Relaxed structures from a DFT study of the fcc Ir(111) / 3.5 B atoms per nm² / fcc Ir(111) junction

They can include metastable forms and reference structures, such as a clean host or a free molecule. Learned potentials proposed many of the starting structures, and made any amorphous part.

The stack (B2Ir90), relaxed in r2SCAN under constraints:
92
Lattice="8.1564 0 0 -4.0782 7.0637 0 0 0 34" pbc="T T F"
Ir 0 1.57 6.5
Ir 2.719 1.57 6.5
Ir 5.438 1.57 6.5
Ir -1.359 3.924 6.5
Ir 1.359 3.924 6.5
Ir 4.078 3.924 6.5
Ir -2.719 6.279 6.5
Ir 0 6.279 6.5
Ir 2.719 6.279 6.5
Ir 1.359 0.785 8.72
Ir 4.078 0.785 8.72
Ir 6.797 0.785 8.72
Ir 0 3.139 8.72
Ir 2.719 3.139 8.72
Ir 5.438 3.139 8.72
Ir -1.359 5.494 8.72
Ir 1.359 5.494 8.72
Ir 4.078 5.494 8.72
Ir 1.355 2.352 10.907
Ir 4.078 2.354 10.909
Ir 6.792 2.352 10.91
Ir -0.003 4.709 10.911
Ir 2.718 4.709 10.909
Ir 5.434 4.707 10.918
Ir -1.361 7.061 10.911
Ir 1.356 7.062 10.911
Ir 4.073 7.061 10.91
Ir -0.02 1.558 13.127
Ir 2.723 1.572 13.122
Ir 1.364 3.926 13.122
Ir 4.081 3.925 13.144
Ir 5.441 1.563 13.159
Ir -1.363 3.916 13.16
Ir -2.727 6.28 13.16
Ir 0.01 6.284 13.151
Ir 2.715 6.284 13.159
Ir 1.296 2.317 15.295
Ir 5.454 0.009 15.446
Ir 4.172 2.405 15.363
Ir -0.07 4.748 15.353
Ir 2.81 4.764 15.363
Ir -1.36 6.982 15.353
Ir 8.139 0.003 15.451
Ir 6.791 2.337 15.451
Ir -2.71 4.714 15.47
B 2.742 1.56 16.576
B 1.363 3.948 16.576
Ir 6.817 0.795 17.702
Ir 5.473 3.172 17.722
Ir -1.346 5.501 17.725
Ir 4.125 5.507 17.722
Ir 1.299 0.745 17.804
Ir 4.176 0.761 17.81
Ir -0.064 3.105 17.804
Ir 1.388 5.59 17.811
Ir 2.809 3.191 17.864
Ir 0.025 1.583 20.006
Ir 2.742 1.583 20.029
Ir 5.468 1.592 19.995
Ir -1.335 3.945 19.995
Ir 1.384 3.936 20.029
Ir 4.123 3.949 20.018
Ir -2.687 6.287 19.995
Ir 0.016 6.287 19.998
Ir 2.754 6.292 19.995
Ir 0.025 0.013 22.225
Ir 2.748 0.013 22.228
Ir 5.468 0.016 22.227
Ir -1.334 2.367 22.225
Ir 1.382 2.366 22.234
Ir 4.111 2.37 22.232
Ir -2.69 4.724 22.229
Ir 0.027 4.727 22.228
Ir 2.75 4.728 22.232
Ir 1.388 0.8 24.429
Ir 4.107 0.8 24.429
Ir 6.826 0.8 24.429
Ir 0.029 3.155 24.429
Ir 2.747 3.155 24.429
Ir 5.466 3.155 24.429
Ir -1.331 5.509 24.429
Ir 1.388 5.509 24.429
Ir 4.107 5.509 24.429
Ir 0.029 1.585 26.649
Ir 2.747 1.585 26.649
Ir 5.466 1.585 26.649
Ir -1.331 3.94 26.649
Ir 1.388 3.94 26.649
Ir 4.107 3.94 26.649
Ir -2.69 6.294 26.649
Ir 0.029 6.294 26.649
Ir 2.747 6.294 26.649

The stack (B2Ir90), relaxed in r2SCAN under constraints:
92
Lattice="8.1564 0 0 -4.0782 7.0637 0 0 0 34" pbc="T T F"
Ir 0 1.57 6.5
Ir 2.719 1.57 6.5
Ir 5.438 1.57 6.5
Ir -1.359 3.924 6.5
Ir 1.359 3.924 6.5
Ir 4.078 3.924 6.5
Ir -2.719 6.279 6.5
Ir 0 6.279 6.5
Ir 2.719 6.279 6.5
Ir 1.359 0.785 8.72
Ir 4.078 0.785 8.72
Ir 6.797 0.785 8.72
Ir 0 3.139 8.72
Ir 2.719 3.139 8.72
Ir 5.438 3.139 8.72
Ir -1.359 5.494 8.72
Ir 1.359 5.494 8.72
Ir 4.078 5.494 8.72
Ir 2.714 0.001 10.911
Ir 5.439 0.001 10.911
Ir 1.358 2.353 10.914
Ir 4.076 2.351 10.908
Ir 6.794 2.354 10.914
Ir -2.718 4.709 10.908
Ir -0.002 4.704 10.911
Ir 2.715 4.709 10.908
Ir 4.076 7.061 10.914
Ir 2.713 1.575 13.143
Ir 5.443 1.575 13.144
Ir -1.361 3.916 13.144
Ir 1.361 3.916 13.143
Ir 4.077 3.923 13.13
Ir -2.726 6.281 13.144
Ir -0.001 6.278 13.141
Ir 2.726 6.28 13.144
Ir -0.001 1.569 13.178
Ir 4.076 2.277 15.35
Ir 2.652 4.745 15.35
Ir 2.626 0.05 15.356
Ir 5.526 0.051 15.355
Ir -0.002 4.602 15.356
Ir -2.655 4.745 15.351
Ir -0.002 0.003 15.461
Ir -1.357 2.35 15.461
Ir 1.355 2.351 15.462
B 4.075 3.922 16.589
B -0.002 6.277 16.563
Ir 1.35 0.785 17.712
Ir 6.798 0.784 17.71
Ir -0.004 3.13 17.712
Ir 4.075 0.856 17.813
Ir 2.627 3.085 17.809
Ir 5.522 3.086 17.809
Ir -1.428 5.453 17.812
Ir 1.42 5.454 17.813
Ir 4.074 5.593 17.809
Ir -0.005 1.566 19.984
Ir 2.709 1.56 20.004
Ir 5.438 1.559 20.004
Ir -1.356 3.919 20.003
Ir 1.347 3.919 20.004
Ir 4.074 3.921 20.016
Ir -2.721 6.283 20.003
Ir -0.005 6.275 20.023
Ir 2.711 6.283 20.004
Ir 5.439 0 22.229
Ir 4.075 2.35 22.231
Ir 1.355 2.351 22.225
Ir 6.793 2.351 22.225
Ir -0.005 4.701 22.228
Ir 2.714 4.707 22.231
Ir 5.435 4.707 22.231
Ir -1.368 7.062 22.228
Ir 4.074 7.061 22.225
Ir 1.356 0.782 24.428
Ir 4.075 0.782 24.428
Ir 6.794 0.782 24.428
Ir -0.003 3.137 24.428
Ir 2.715 3.137 24.428
Ir 5.434 3.137 24.428
Ir -1.363 5.491 24.428
Ir 1.356 5.491 24.428
Ir 4.075 5.491 24.428
Ir -0.003 1.567 26.648
Ir 2.715 1.567 26.648
Ir 5.434 1.567 26.648
Ir -1.363 3.921 26.648
Ir 1.356 3.921 26.648
Ir 4.075 3.921 26.648
Ir -2.722 6.276 26.648
Ir -0.003 6.276 26.648
Ir 2.715 6.276 26.648

The stack (B2Ir90), relaxed in r2SCAN under constraints:
92
Lattice="8.1564 0 0 -4.0782 7.0637 0 0 0 34" pbc="T T F"
Ir 0 1.57 6.5
Ir 2.719 1.57 6.5
Ir 5.438 1.57 6.5
Ir -1.359 3.924 6.5
Ir 1.359 3.924 6.5
Ir 4.078 3.924 6.5
Ir -2.719 6.279 6.5
Ir 0 6.279 6.5
Ir 2.719 6.279 6.5
Ir 1.359 0.785 8.72
Ir 4.078 0.785 8.72
Ir 6.797 0.785 8.72
Ir 0 3.139 8.72
Ir 2.719 3.139 8.72
Ir 5.438 3.139 8.72
Ir -1.359 5.494 8.72
Ir 1.359 5.494 8.72
Ir 4.078 5.494 8.72
Ir -0.002 0.004 10.918
Ir 5.441 0.009 10.908
Ir 1.355 2.353 10.918
Ir 4.078 2.354 10.924
Ir 6.791 2.357 10.916
Ir -2.717 4.707 10.924
Ir -0.007 4.699 10.909
Ir 2.716 4.71 10.931
Ir -1.357 7.063 10.903
Ir -0.017 1.579 13.145
Ir 2.721 1.656 13.106
Ir -2.792 6.232 13.105
Ir 0.122 6.208 13.07
Ir 5.445 1.583 13.173
Ir -1.367 3.91 13.173
Ir 1.365 3.908 13.182
Ir 4.083 3.921 13.191
Ir 2.735 6.279 13.184
B -1.269 7.012 14.259
Ir 6.712 0.743 15.371
Ir -0.005 3.236 15.37
Ir 5.406 3.159 15.445
Ir 1.343 0.797 15.457
Ir 4.136 0.847 15.547
Ir 2.718 3.176 15.459
Ir -1.383 5.414 15.547
Ir 1.363 5.494 15.47
Ir 4.05 5.477 15.457
B -0.121 1.642 16.663
Ir 5.399 0.007 17.746
Ir 4.03 2.37 17.735
Ir -0.024 4.742 17.747
Ir 2.683 4.731 17.726
Ir 5.403 4.746 17.736
Ir 2.703 0.01 17.774
Ir 1.403 2.421 17.812
Ir 6.642 2.445 17.85
Ir 4.045 6.995 17.812
Ir -0.035 1.592 20.008
Ir 2.69 1.586 19.992
Ir 5.399 1.578 20.002
Ir 1.327 3.948 19.985
Ir 4.048 3.945 19.977
Ir -1.385 3.958 20.002
Ir -2.746 6.299 19.992
Ir -0.026 6.296 19.992
Ir 2.685 6.298 19.984
Ir 1.331 0.804 22.218
Ir 4.046 0.804 22.22
Ir 6.762 0.801 22.22
Ir -0.03 3.163 22.22
Ir 2.69 3.16 22.22
Ir 5.404 3.16 22.218
Ir -1.391 5.515 22.219
Ir 1.332 5.512 22.218
Ir 4.048 5.511 22.221
Ir 2.686 0.02 24.419
Ir 5.405 0.02 24.419
Ir 8.124 0.02 24.419
Ir 1.327 2.374 24.419
Ir 4.045 2.374 24.419
Ir 6.764 2.374 24.419
Ir -0.033 4.729 24.419
Ir 2.686 4.729 24.419
Ir 5.405 4.729 24.419
Ir -0.033 1.589 26.639
Ir 2.686 1.589 26.639
Ir 5.405 1.589 26.639
Ir -1.392 3.944 26.639
Ir 1.327 3.944 26.639
Ir 4.045 3.944 26.639
Ir -2.752 6.298 26.639
Ir -0.033 6.298 26.639
Ir 2.686 6.298 26.639

The stack (B2Ir88), relaxed in r2SCAN under constraints:
90
Lattice="8.1564 0 0 -4.0782 7.0637 0 0 0 34" pbc="T T F"
Ir 0 1.57 6.5
Ir 2.719 1.57 6.5
Ir 5.438 1.57 6.5
Ir -1.359 3.924 6.5
Ir 1.359 3.924 6.5
Ir 4.078 3.924 6.5
Ir -2.719 6.279 6.5
Ir 0 6.279 6.5
Ir 2.719 6.279 6.5
Ir 1.359 0.785 8.72
Ir 4.078 0.785 8.72
Ir 6.797 0.785 8.72
Ir 0 3.139 8.72
Ir 2.719 3.139 8.72
Ir 5.438 3.139 8.72
Ir -1.359 5.494 8.72
Ir 1.359 5.494 8.72
Ir 4.078 5.494 8.72
Ir 0 0.003 10.917
Ir 6.795 2.346 10.898
Ir 1.357 2.357 10.926
Ir 4.075 2.35 10.924
Ir -2.716 4.703 10.926
Ir -0.001 4.705 10.918
Ir 2.718 4.708 10.925
Ir -1.352 7.06 10.916
Ir 1.366 7.061 10.92
Ir -0.013 1.593 13.138
Ir 1.364 3.904 13.144
Ir -2.741 6.305 13.094
Ir -0.016 6.342 13.149
Ir 2.721 6.313 13.144
Ir 2.702 1.568 13.163
Ir 5.442 1.582 13.154
Ir 4.088 3.902 13.17
Ir -1.381 3.962 13.188
B -0.713 5.15 14.871
Ir 2.627 0 15.347
Ir 6.794 0.767 15.343
Ir -0.006 3.185 15.35
Ir 1.371 5.512 15.349
Ir 4.142 5.458 15.349
Ir 2.722 3.106 15.353
Ir 5.389 3.088 15.36
B 0.672 0.407 15.857
Ir 2.743 1.547 17.544
Ir 5.438 1.549 17.533
Ir 0.022 1.566 17.527
Ir 1.347 3.903 17.545
Ir 4.098 3.873 17.542
Ir -0.01 6.285 17.545
Ir -1.371 3.889 17.559
Ir -2.686 6.246 17.592
Ir 2.691 6.269 17.557
Ir 1.342 2.337 19.759
Ir 4.064 2.331 19.77
Ir 6.77 2.337 19.793
Ir -0.012 4.694 19.764
Ir 2.71 4.693 19.766
Ir 5.422 4.685 19.781
Ir -1.372 7.046 19.784
Ir 1.347 7.043 19.761
Ir 4.066 7.047 19.781
Ir 1.351 0.769 22.004
Ir 4.069 0.769 22.005
Ir 6.784 0.766 21.981
Ir -0.011 3.124 21.977
Ir 2.706 3.123 22.003
Ir 5.417 3.124 22.003
Ir -1.371 5.478 22.006
Ir 1.346 5.476 22.007
Ir 4.065 5.479 22.005
Ir -0.01 1.553 24.198
Ir 2.709 1.553 24.198
Ir 5.428 1.553 24.198
Ir -1.369 3.907 24.198
Ir 1.35 3.907 24.198
Ir 4.068 3.907 24.198
Ir -2.729 6.262 24.198
Ir -0.01 6.262 24.198
Ir 2.709 6.262 24.198
Ir 1.35 2.338 26.418
Ir 4.068 2.338 26.418
Ir 6.787 2.338 26.418
Ir -0.01 4.692 26.418
Ir 2.709 4.692 26.418
Ir 5.428 4.692 26.418
Ir -1.369 7.047 26.418
Ir 1.35 7.047 26.418
Ir 4.068 7.047 26.418

One of the parted halves (B2Ir35), relaxed in r2SCAN with the first 18 atoms held:
37
Lattice="8.1564 0 0 -4.0782 7.0637 0 0 0 34" pbc="T T F"
Ir 0 1.57 6.5
Ir 2.719 1.57 6.5
Ir 5.438 1.57 6.5
Ir -1.359 3.924 6.5
Ir 1.359 3.924 6.5
Ir 4.078 3.924 6.5
Ir -2.719 6.279 6.5
Ir 0 6.279 6.5
Ir 2.719 6.279 6.5
Ir 1.359 0.785 8.72
Ir 4.078 0.785 8.72
Ir 6.797 0.785 8.72
Ir 0 3.139 8.72
Ir 2.719 3.139 8.72
Ir 5.438 3.139 8.72
Ir -1.359 5.494 8.72
Ir 1.359 5.494 8.72
Ir 4.078 5.494 8.72
Ir 5.428 4.716 10.842
Ir 0.024 0.002 10.925
Ir 2.732 0.021 10.866
Ir 4.068 2.334 10.865
Ir 1.355 2.358 10.888
Ir 6.767 2.397 10.918
Ir -0.052 4.714 10.917
Ir 2.73 4.688 10.925
Ir 1.394 7.044 10.905
Ir 5.5 1.469 13.101
Ir -0.067 1.726 13.077
Ir 1.192 3.902 13.076
Ir -1.651 4.094 13.132
Ir 0.117 6.279 13.102
Ir 3.683 3.393 13.201
Ir 2.925 6.161 13.169
Ir -2.458 6.888 13.201
B 3.384 1.184 13.495
B 4.727 5.119 13.689

One of the parted halves (B2Ir53), relaxed in r2SCAN with the first 18 atoms held:
55
Lattice="8.1564 0 0 -4.0782 7.0637 0 0 0 34" pbc="T T F"
Ir 2.679 0.018 24.245
Ir 5.397 0.018 24.245
Ir 8.116 0.018 24.245
Ir 1.319 2.373 24.245
Ir 4.038 2.373 24.245
Ir 6.757 2.373 24.245
Ir -0.04 4.727 24.245
Ir 2.679 4.727 24.245
Ir 5.397 4.727 24.245
Ir -0.04 1.588 26.465
Ir 2.679 1.588 26.465
Ir 5.397 1.588 26.465
Ir -1.4 3.942 26.465
Ir 1.319 3.942 26.465
Ir 4.038 3.942 26.465
Ir -2.759 6.297 26.465
Ir -0.04 6.297 26.465
Ir 2.679 6.297 26.465
B -0.743 4.319 14.819
B 1.981 1.182 14.992
Ir 0.232 2.542 15.297
Ir 5.619 3.283 15.342
Ir -1.793 6.051 15.297
Ir 6.698 0.65 15.443
Ir 4.094 0.907 15.414
Ir 2.798 3.153 15.414
Ir 1.021 5.339 15.395
Ir 3.878 5.538 15.443
Ir 2.668 0.045 17.643
Ir 8.116 0.017 17.624
Ir 1.338 2.35 17.644
Ir -1.369 2.374 17.575
Ir 4.076 2.394 17.598
Ir 2.613 4.722 17.579
Ir -2.742 4.752 17.575
Ir 1.281 7.026 17.579
Ir -0.055 4.718 17.688
Ir -0.042 1.587 19.802
Ir 2.693 1.595 19.819
Ir 5.404 1.584 19.797
Ir -1.414 3.934 19.813
Ir 1.323 3.936 19.834
Ir 4.038 3.949 19.797
Ir -2.761 6.295 19.802
Ir -0.043 6.302 19.834
Ir 2.676 6.295 19.823
Ir 1.33 0.809 22.043
Ir 4.048 0.799 22.042
Ir 6.766 0.803 22.049
Ir 2.681 3.168 22.042
Ir 5.39 3.153 22.046
Ir 1.32 5.512 22.024
Ir 4.044 5.52 22.049
Ir -0.047 3.156 22.054
Ir -1.404 5.506 22.054

One of the parted halves (B2Ir44), relaxed in r2SCAN with the first 18 atoms held:
46
Lattice="8.1564 0 0 -4.0782 7.0637 0 0 0 34" pbc="T T F"
Ir 0 1.57 6.5
Ir 2.719 1.57 6.5
Ir 5.438 1.57 6.5
Ir -1.359 3.924 6.5
Ir 1.359 3.924 6.5
Ir 4.078 3.924 6.5
Ir -2.719 6.279 6.5
Ir 0 6.279 6.5
Ir 2.719 6.279 6.5
Ir 1.359 0.785 8.72
Ir 4.078 0.785 8.72
Ir 6.797 0.785 8.72
Ir 0 3.139 8.72
Ir 2.719 3.139 8.72
Ir 5.438 3.139 8.72
Ir -1.359 5.494 8.72
Ir 1.359 5.494 8.72
Ir 4.078 5.494 8.72
Ir 2.721 0.006 10.938
Ir 5.43 0.003 10.933
Ir -1.353 2.35 10.902
Ir 1.366 2.354 10.938
Ir 4.093 2.363 10.926
Ir -2.719 4.716 10.902
Ir 0.01 4.715 10.934
Ir 2.718 4.7 10.933
Ir 4.074 7.061 10.915
Ir -0.005 1.534 13.11
Ir -1.354 3.927 13.06
Ir -2.752 6.292 13.11
Ir 2.678 6.255 13.13
Ir 2.686 1.551 13.166
Ir 5.467 1.618 13.157
Ir 1.34 3.904 13.157
Ir 4.135 3.925 13.158
Ir -0.027 6.272 13.158
Ir 6.811 0.679 15.301
Ir 4.225 0.871 15.322
Ir 2.866 3.224 15.322
Ir 5.693 3.287 15.339
Ir 3.995 5.559 15.301
Ir 0.358 2.621 15.44
Ir 1.115 5.353 15.416
Ir -1.628 6.063 15.44
B 2.117 1.223 15.612
B -0.709 4.3 15.959

One of the parted halves (Ir45), relaxed in r2SCAN with the first 18 atoms held:
45
Lattice="8.1564 0 0 -4.0782 7.0637 0 0 0 34" pbc="T T F"
Ir 2.679 0.018 24.245
Ir 5.397 0.018 24.245
Ir 8.116 0.018 24.245
Ir 1.319 2.373 24.245
Ir 4.038 2.373 24.245
Ir 6.757 2.373 24.245
Ir -0.04 4.727 24.245
Ir 2.679 4.727 24.245
Ir 5.397 4.727 24.245
Ir -0.04 1.588 26.465
Ir 2.679 1.588 26.465
Ir 5.397 1.588 26.465
Ir -1.4 3.942 26.465
Ir 1.319 3.942 26.465
Ir 4.038 3.942 26.465
Ir -2.759 6.297 26.465
Ir -0.04 6.297 26.465
Ir 2.679 6.297 26.465
Ir 2.687 0.024 17.647
Ir 5.406 0.024 17.648
Ir 8.124 0.024 17.648
Ir 1.327 2.378 17.648
Ir 4.046 2.379 17.648
Ir 6.766 2.379 17.648
Ir -0.031 4.733 17.648
Ir 2.688 4.733 17.648
Ir 5.406 4.733 17.648
Ir -0.036 1.592 19.819
Ir 2.683 1.591 19.819
Ir 5.402 1.591 19.819
Ir -1.395 3.946 19.82
Ir 1.324 3.946 19.819
Ir 4.043 3.946 19.819
Ir -2.754 6.301 19.82
Ir -0.036 6.301 19.819
Ir 2.683 6.3 19.819
Ir 1.322 0.805 22.037
Ir 4.04 0.805 22.037
Ir 6.759 0.805 22.037
Ir -0.038 3.159 22.037
Ir 2.681 3.159 22.037
Ir 5.4 3.159 22.037
Ir -1.397 5.514 22.037
Ir 1.322 5.514 22.037
Ir 4.04 5.514 22.037

One of the parted halves (B2Ir35), relaxed in r2SCAN with the first 18 atoms held:
37
Lattice="8.1564 0 0 -4.0782 7.0637 0 0 0 34" pbc="T T F"
Ir 0 1.57 6.5
Ir 2.719 1.57 6.5
Ir 5.438 1.57 6.5
Ir -1.359 3.924 6.5
Ir 1.359 3.924 6.5
Ir 4.078 3.924 6.5
Ir -2.719 6.279 6.5
Ir 0 6.279 6.5
Ir 2.719 6.279 6.5
Ir 1.359 0.785 8.72
Ir 4.078 0.785 8.72
Ir 6.797 0.785 8.72
Ir 0 3.139 8.72
Ir 2.719 3.139 8.72
Ir 5.438 3.139 8.72
Ir -1.359 5.494 8.72
Ir 1.359 5.494 8.72
Ir 4.078 5.494 8.72
Ir 6.798 2.343 10.842
Ir 0.012 0.021 10.925
Ir 5.424 0.021 10.924
Ir 1.384 2.355 10.867
Ir 4.055 2.356 10.866
Ir -0.023 4.661 10.917
Ir 2.718 4.75 10.905
Ir 5.458 4.662 10.918
Ir -1.359 7.058 10.888
Ir -1.362 3.584 13.133
Ir 1.416 4.024 13.102
Ir 4.021 4.028 13.101
Ir -2.618 6.143 13.077
Ir -0.104 6.144 13.076
Ir 0.653 1.49 13.2
Ir 4.775 1.492 13.202
Ir 2.718 6.514 13.17
B 2.715 2.337 13.493
B 6.793 1.532 13.689

One of the parted halves (Ir54), relaxed in r2SCAN with the first 18 atoms held:
54
Lattice="8.1564 0 0 -4.0782 7.0637 0 0 0 34" pbc="T T F"
Ir 2.679 0.018 24.245
Ir 5.397 0.018 24.245
Ir 8.116 0.018 24.245
Ir 1.319 2.373 24.245
Ir 4.038 2.373 24.245
Ir 6.757 2.373 24.245
Ir -0.04 4.727 24.245
Ir 2.679 4.727 24.245
Ir 5.397 4.727 24.245
Ir -0.04 1.588 26.465
Ir 2.679 1.588 26.465
Ir 5.397 1.588 26.465
Ir -1.4 3.942 26.465
Ir 1.319 3.942 26.465
Ir 4.038 3.942 26.465
Ir -2.759 6.297 26.465
Ir -0.04 6.297 26.465
Ir 2.679 6.297 26.465
Ir 1.324 0.806 15.432
Ir 4.042 0.807 15.432
Ir 6.761 0.807 15.433
Ir -0.036 3.161 15.432
Ir 2.683 3.162 15.432
Ir 5.402 3.161 15.433
Ir -1.396 5.516 15.432
Ir 1.324 5.516 15.431
Ir 4.043 5.516 15.432
Ir 2.683 0.022 17.602
Ir 5.402 0.021 17.602
Ir 8.121 0.022 17.602
Ir 1.324 2.376 17.601
Ir 4.043 2.376 17.602
Ir 6.762 2.376 17.602
Ir -0.035 4.731 17.602
Ir 2.683 4.731 17.601
Ir 5.402 4.731 17.602
Ir -0.035 1.591 19.811
Ir 2.684 1.59 19.811
Ir 5.402 1.591 19.812
Ir -1.395 3.945 19.811
Ir 1.324 3.945 19.811
Ir 4.043 3.945 19.811
Ir -2.754 6.3 19.811
Ir -0.035 6.3 19.811
Ir 2.683 6.3 19.811
Ir 1.321 0.804 22.045
Ir 4.04 0.803 22.045
Ir 6.759 0.804 22.045
Ir -0.038 3.158 22.045
Ir 2.68 3.158 22.045
Ir 5.399 3.158 22.045
Ir -1.398 5.513 22.045
Ir 1.321 5.513 22.045
Ir 4.04 5.513 22.045

One of the parted halves (B2Ir53), relaxed in r2SCAN with the first 18 atoms held:
55
Lattice="8.1564 0 0 -4.0782 7.0637 0 0 0 34" pbc="T T F"
Ir 2.679 0.018 24.245
Ir 5.397 0.018 24.245
Ir 8.116 0.018 24.245
Ir 1.319 2.373 24.245
Ir 4.038 2.373 24.245
Ir 6.757 2.373 24.245
Ir -0.04 4.727 24.245
Ir 2.679 4.727 24.245
Ir 5.397 4.727 24.245
Ir -0.04 1.588 26.465
Ir 2.679 1.588 26.465
Ir 5.397 1.588 26.465
Ir -1.4 3.942 26.465
Ir 1.319 3.942 26.465
Ir 4.038 3.942 26.465
Ir -2.759 6.297 26.465
Ir -0.04 6.297 26.465
Ir 2.679 6.297 26.465
B 3.383 4.32 14.813
B 0.662 1.182 15.006
Ir 2.412 2.543 15.297
Ir 5.177 3.282 15.34
Ir 4.435 6.05 15.302
Ir 4.1 0.649 15.443
Ir 6.701 0.904 15.416
Ir -0.154 3.154 15.415
Ir 1.619 5.339 15.393
Ir -1.237 5.535 15.444
Ir 2.682 0.018 17.624
Ir 8.127 0.047 17.645
Ir 1.304 2.349 17.642
Ir 4.007 2.375 17.575
Ir 6.72 2.396 17.598
Ir 0.029 4.722 17.582
Ir 5.383 4.755 17.573
Ir 1.359 7.027 17.581
Ir 2.694 4.72 17.69
Ir -0.052 1.597 19.818
Ir 2.682 1.589 19.802
Ir 5.392 1.582 19.799
Ir 1.318 3.938 19.833
Ir 4.054 3.934 19.812
Ir -1.398 3.951 19.798
Ir -2.755 6.296 19.802
Ir -0.036 6.295 19.823
Ir 2.684 6.305 19.833
Ir 1.308 0.809 22.041
Ir 6.747 0.799 22.041
Ir -0.042 3.169 22.042
Ir 5.403 3.154 22.045
Ir -1.404 5.521 22.049
Ir 1.318 5.513 22.025
Ir 4.029 0.803 22.05
Ir 2.686 3.156 22.055
Ir 4.043 5.506 22.055

One of the parted halves (Ir45), relaxed in r2SCAN with the first 18 atoms held:
45
Lattice="8.1564 0 0 -4.0782 7.0637 0 0 0 34" pbc="T T F"
Ir 0 1.57 6.5
Ir 2.719 1.57 6.5
Ir 5.438 1.57 6.5
Ir -1.359 3.924 6.5
Ir 1.359 3.924 6.5
Ir 4.078 3.924 6.5
Ir -2.719 6.279 6.5
Ir 0 6.279 6.5
Ir 2.719 6.279 6.5
Ir 1.359 0.785 8.72
Ir 4.078 0.785 8.72
Ir 6.797 0.785 8.72
Ir 0 3.139 8.72
Ir 2.719 3.139 8.72
Ir 5.438 3.139 8.72
Ir -1.359 5.494 8.72
Ir 1.359 5.494 8.72
Ir 4.078 5.494 8.72
Ir 1.355 2.349 10.928
Ir 4.073 2.349 10.928
Ir 6.792 2.349 10.928
Ir -0.005 4.704 10.928
Ir 2.714 4.704 10.928
Ir 5.433 4.704 10.928
Ir -1.364 7.058 10.928
Ir 1.355 7.058 10.928
Ir 4.074 7.058 10.928
Ir -0.008 1.56 13.146
Ir 2.71 1.56 13.146
Ir 5.43 1.56 13.146
Ir -1.368 3.914 13.145
Ir 1.351 3.914 13.146
Ir 4.07 3.915 13.145
Ir -2.727 6.269 13.146
Ir -0.009 6.269 13.146
Ir 2.711 6.269 13.145
Ir 1.347 0.771 15.317
Ir 4.066 0.771 15.317
Ir 6.784 0.771 15.317
Ir -0.013 3.126 15.316
Ir 2.706 3.126 15.317
Ir 5.424 3.125 15.317
Ir -1.373 5.48 15.317
Ir 1.346 5.48 15.317
Ir 4.066 5.481 15.317

One of the parted halves (B2Ir44), relaxed in r2SCAN with the first 18 atoms held:
46
Lattice="8.1564 0 0 -4.0782 7.0637 0 0 0 34" pbc="T T F"
Ir 2.679 0.018 24.245
Ir 5.397 0.018 24.245
Ir 8.116 0.018 24.245
Ir 1.319 2.373 24.245
Ir 4.038 2.373 24.245
Ir 6.757 2.373 24.245
Ir -0.04 4.727 24.245
Ir 2.679 4.727 24.245
Ir 5.397 4.727 24.245
Ir -0.04 1.588 26.465
Ir 2.679 1.588 26.465
Ir 5.397 1.588 26.465
Ir -1.4 3.942 26.465
Ir 1.319 3.942 26.465
Ir 4.038 3.942 26.465
Ir -2.759 6.297 26.465
Ir -0.04 6.297 26.465
Ir 2.679 6.297 26.465
B 2.684 2.346 17.002
B -1.397 3.244 17.374
Ir 0.696 2.427 17.527
Ir 4.672 2.431 17.531
Ir 2.683 4.45 17.547
Ir 2.685 0.32 17.623
Ir -2.751 4.905 17.642
Ir -0.036 4.903 17.644
Ir 1.42 7.045 17.666
Ir 3.945 7.048 17.666
Ir -1.397 3.903 19.797
Ir 1.316 3.915 19.808
Ir 4.048 3.916 19.809
Ir 2.682 6.249 19.834
Ir -2.728 6.349 19.81
Ir -0.066 6.349 19.809
Ir -0.065 1.568 19.857
Ir 2.682 1.594 19.905
Ir 5.429 1.564 19.857
Ir 6.76 0.797 22.05
Ir -0.041 3.164 22.027
Ir 2.682 3.17 22.031
Ir 5.405 3.164 22.027
Ir -1.398 5.529 22.041
Ir 1.313 5.508 22.033
Ir 4.049 5.509 22.032
Ir 1.315 0.807 22.063
Ir 4.048 0.805 22.064
